Relaxed structures from a DFT study of the aqueous cleavage of the Ga-As bond of Ga(OH)2(H2O)-AsH2 (a cluster model of GaAs) by acid hydrolysis with H3O⁺; 2 further explicit waters, hydrolysis

They can include metastable forms and fragments. Learned potentials proposed many of the starting structures.

The reactants' complex (1 As, 1 Ga, 13 H and 6 O atoms, charge +1, singlet), relaxed in B3LYP-D4 in a continuum of water:
21
pbc="F F F"
O -0.65 -0.254 -1.621
Ga 1.132 0.371 -1.013
O 0.688 1.65 0.246
O 1.59 -1.092 0.229
As 2.74 0.586 -2.801
O 0.115 -1.435 2.296
O -1.178 0.908 1.964
O -2.545 -0.478 0.101
H -1.414 -0.365 -0.945
H 0.656 2.542 -0.132
H 1.003 -1.249 1.059
H 1.751 -1.955 -0.187
H 2.156 -0.626 -3.523
H 1.831 1.56 -3.548
H 0.647 -1.479 3.106
H -0.39 -0.584 2.351
H -0.639 -1.039 -2.195
H -0.492 1.317 1.36
H -1.44 1.583 2.608
H -2.208 0.075 0.851
H -3.352 -0.038 -0.208

The products' complex (1 As, 1 Ga, 13 H and 6 O atoms, charge +1, singlet), relaxed in B3LYP-D4 in a continuum of water:
21
pbc="F F F"
O -0.166 1.666 0.231
Ga -1.135 0.284 1.189
O -2.811 0.473 0.518
O -0.629 0.25 2.93
As 2.805 -0.435 1.091
O -0.818 -1.484 -2.131
O -0.179 1.211 -2.274
O -0.339 -1.331 0.449
H 0.762 1.762 0.51
H -3.464 -0.057 1.002
H -0.164 1.528 -0.794
H -1.138 0.876 3.467
H 2.868 1.084 1.146
H 4.078 -0.574 0.27
H -1.734 -1.735 -2.338
H -0.262 -2.101 -2.635
H -0.446 0.264 -2.343
H 3.503 -0.626 2.429
H -0.861 1.712 -2.748
H -0.513 -1.45 -0.538
H 0.643 -1.319 0.569

An intermediate (1 As, 1 Ga, 13 H and 6 O atoms, charge +1, singlet), relaxed in B3LYP-D4 in a continuum of water:
21
pbc="F F F"
O 0.726 0.96 -1.068
Ga -0.1 -0.681 -0.719
O -1.83 -0.188 -0.266
O 0.862 -1.512 0.637
As -0.079 -2.083 -2.764
O -1.895 1.932 1.351
O 0.649 2.191 1.125
O 1.455 0.227 2.572
H 1.611 0.867 -1.454
H -2.375 -0.94 0.008
H 1.274 -0.494 1.901
H 0.48 -2.36 0.908
H -0.459 -3.517 -2.558
H -1.003 -1.63 -3.852
H -2.415 2.634 0.929
H 2.41 0.201 2.738
H -1.965 1.138 0.745
H 0.758 1.753 0.178
H -0.369 2.192 1.27
H 1.017 1.48 1.769
H 1.25 -2.171 -3.449

A reactant or product on its own (7 H and 3 O atoms, charge +1, singlet), relaxed in B3LYP-D4 in a continuum of water:
10
pbc="F F F"
O 2.028 0.036 -0.85
O -1.488 0.506 1.282
O -0.462 -0.385 -0.847
H 2.235 0.928 -1.176
H 2.424 -0.008 0.037
H 0.568 -0.212 -0.826
H -1.35 -0.075 2.048
H -0.61 -1.345 -0.92
H -2.452 0.606 1.209
H -0.894 -0.051 0.042
